Relaxed structures from a DFT study of these cases:
- the etch step (*Si)3SiF + F2(g) → (*Si)2SiF2 + *SiF (F2 breaking the Si-Si back bond) on Si(111), with one H on each top Si atom
- the etch step F2(g) → F (on a further H) + F (on a further Si), with the surface's Si-H parted, which frees HF (the first reaction of F2 near the Si-Si back bond of (*Si)3SiF) on Si(111), with one H on each top Si atom

They can include metastable forms and reference structures, such as a clean host or a free molecule. Learned potentials proposed many of the starting structures, and made any amorphous part.

A slab (FH17Si54), relaxed in r2SCAN+rVV10 with the first 27 atoms held:
72
Lattice="11.531 0 0 -5.7655 9.9861 0 0 0 22.5" pbc="T T F"
H 1.922 1.11 6
H 5.765 1.11 6
H 9.609 1.11 6
H 0 4.438 6
H 3.844 4.438 6
H 7.687 4.438 6
H -1.922 7.767 6
H 1.922 7.767 6
H 5.766 7.767 6
Si 1.922 1.11 7.496
Si 5.765 1.11 7.496
Si 9.609 1.11 7.496
Si 0 4.438 7.496
Si 3.844 4.438 7.496
Si 7.687 4.438 7.496
Si -1.922 7.767 7.496
Si 1.922 7.767 7.496
Si 5.766 7.767 7.496
Si 0 0 8.28
Si 3.844 0 8.28
Si 7.687 0 8.28
Si -1.922 3.329 8.28
Si 1.922 3.329 8.28
Si 5.766 3.329 8.28
Si -3.844 6.657 8.28
Si 0 6.657 8.28
Si 3.844 6.657 8.28
Si 0 0 10.629
Si 7.687 0 10.629
Si -1.922 3.329 10.629
Si 1.92 3.328 10.629
Si 5.767 3.328 10.629
Si -3.843 6.658 10.629
Si -0.001 6.658 10.63
Si 3.844 6.659 10.629
Si -1.922 9.985 10.629
Si 0 2.218 11.417
Si 3.844 2.22 11.412
Si 7.689 2.218 11.417
Si -1.921 5.547 11.418
Si 1.924 5.547 11.412
Si 5.765 5.547 11.412
Si -3.844 8.876 11.418
Si 0.001 8.877 11.418
Si 3.844 8.877 11.417
Si 0 2.219 13.768
Si 3.844 2.211 13.765
Si 7.688 2.218 13.768
Si -1.921 5.548 13.769
Si 1.916 5.552 13.765
Si 5.773 5.551 13.765
Si -3.843 8.876 13.769
Si 0 8.876 13.769
Si 3.845 8.876 13.769
Si 1.92 1.108 14.532
Si 5.769 1.108 14.533
Si 9.61 1.109 14.531
Si -0.001 4.437 14.532
Si 3.845 4.438 14.506
Si 7.691 4.436 14.532
Si -1.921 7.766 14.531
Si 1.923 7.769 14.532
Si 5.767 7.768 14.533
H 1.922 1.106 16.027
H 5.767 1.107 16.027
H 9.61 1.109 16.026
H -0.001 4.438 16.027
H 7.692 4.438 16.027
H -1.92 7.766 16.027
H 1.921 7.768 16.027
H 5.769 7.767 16.027
F 3.846 4.438 16.124

A slab (FH17Si54), relaxed in r2SCAN+rVV10 with the first 27 atoms held:
72
Lattice="11.531 0 0 -5.7655 9.9861 0 0 0 25" pbc="T T F"
H 1.922 1.11 6
H 5.765 1.11 6
H 9.609 1.11 6
H 0 4.438 6
H 3.844 4.438 6
H 7.687 4.438 6
H -1.922 7.767 6
H 1.922 7.767 6
H 5.766 7.767 6
Si 1.922 1.11 7.496
Si 5.765 1.11 7.496
Si 9.609 1.11 7.496
Si 0 4.438 7.496
Si 3.844 4.438 7.496
Si 7.687 4.438 7.496
Si -1.922 7.767 7.496
Si 1.922 7.767 7.496
Si 5.766 7.767 7.496
Si 0 0 8.28
Si 3.844 0 8.28
Si 7.687 0 8.28
Si -1.922 3.329 8.28
Si 1.922 3.329 8.28
Si 5.766 3.329 8.28
Si -3.844 6.657 8.28
Si 0 6.657 8.28
Si 3.844 6.657 8.28
Si 0 0 10.629
Si 7.687 0 10.629
Si -1.922 3.329 10.629
Si 1.921 3.328 10.629
Si 5.767 3.328 10.629
Si -3.842 6.658 10.629
Si -0.001 6.658 10.629
Si 3.844 6.659 10.629
Si -1.922 9.985 10.629
Si 0 2.219 11.417
Si 3.844 2.22 11.412
Si 7.689 2.218 11.417
Si -1.921 5.547 11.418
Si 1.924 5.547 11.412
Si 5.765 5.547 11.412
Si -3.843 8.876 11.418
Si 0.001 8.876 11.418
Si 3.844 8.877 11.418
Si 0 2.219 13.768
Si 3.845 2.211 13.766
Si 7.688 2.219 13.768
Si -1.921 5.547 13.77
Si 1.916 5.551 13.765
Si 5.773 5.551 13.765
Si -3.843 8.876 13.77
Si 0 8.876 13.769
Si 3.844 8.877 13.769
Si 1.92 1.108 14.532
Si 5.769 1.108 14.533
Si 9.61 1.109 14.532
Si -0.001 4.436 14.533
Si 3.845 4.438 14.506
Si 7.69 4.436 14.532
Si -1.921 7.766 14.532
Si 1.923 7.769 14.532
Si 5.766 7.768 14.532
H 1.922 1.108 16.027
H 5.768 1.105 16.027
H 9.61 1.11 16.027
H -0.001 4.437 16.027
H 7.69 4.438 16.027
H -1.92 7.767 16.027
H 1.92 7.768 16.026
H 5.769 7.766 16.027
F 3.845 4.438 16.124

A slab (F3H17Si54), relaxed in r2SCAN+rVV10 with the first 27 atoms held:
74
Lattice="11.531 0 0 -5.7655 9.9861 0 0 0 22.5" pbc="T T F"
H 1.922 1.11 6
H 5.765 1.11 6
H 9.609 1.11 6
H 0 4.438 6
H 3.844 4.438 6
H 7.687 4.438 6
H -1.922 7.767 6
H 1.922 7.767 6
H 5.766 7.767 6
Si 1.922 1.11 7.496
Si 5.765 1.11 7.496
Si 9.609 1.11 7.496
Si 0 4.438 7.496
Si 3.844 4.438 7.496
Si 7.687 4.438 7.496
Si -1.922 7.767 7.496
Si 1.922 7.767 7.496
Si 5.766 7.767 7.496
Si 0 0 8.28
Si 3.844 0 8.28
Si 7.687 0 8.28
Si -1.922 3.329 8.28
Si 1.922 3.329 8.28
Si 5.766 3.329 8.28
Si -3.844 6.657 8.28
Si 0 6.657 8.28
Si 3.844 6.657 8.28
Si 3.849 0.043 10.647
Si 5.757 3.34 10.638
Si 9.594 3.312 10.629
Si 0.039 6.639 10.647
Si 3.848 6.643 10.638
Si -3.742 6.716 10.562
Si 1.904 9.975 10.632
Si 5.744 9.98 10.629
Si 1.908 3.32 10.652
Si 5.887 5.618 11.236
Si -0.021 2.206 11.432
Si 7.665 2.209 11.419
Si -1.902 5.534 11.391
Si -3.843 8.9 11.392
Si -0.018 8.865 11.425
Si 3.824 8.86 11.418
Si 3.826 2.254 11.51
Si 1.942 5.513 11.51
F 4.496 4.807 13.502
Si 5.928 5.638 13.536
Si -2.027 5.52 13.727
Si -3.92 8.795 13.727
Si -0.08 2.171 13.786
Si 7.605 2.174 13.771
Si -0.059 8.841 13.777
Si 3.764 8.825 13.771
Si 3.713 2.107 13.898
Si 1.763 5.489 13.898
Si 9.526 1.059 14.536
Si 7.615 4.395 14.517
Si -1.992 7.724 14.517
Si 5.692 7.72 14.518
Si 1.791 0.966 14.556
Si 5.697 1.059 14.58
Si -0.186 4.394 14.554
Si 1.845 7.729 14.58
Si 3.188 4.058 15.112
F 4.379 4.744 15.95
H 1.759 0.886 16.044
H 9.534 1.063 16.031
H -0.272 4.407 16.043
H 7.583 4.483 16.006
H 5.752 7.648 16.006
H -2.007 7.714 16.012
H 5.775 1.032 16.072
H 1.862 7.81 16.072
F 2.282 3.537 16.342
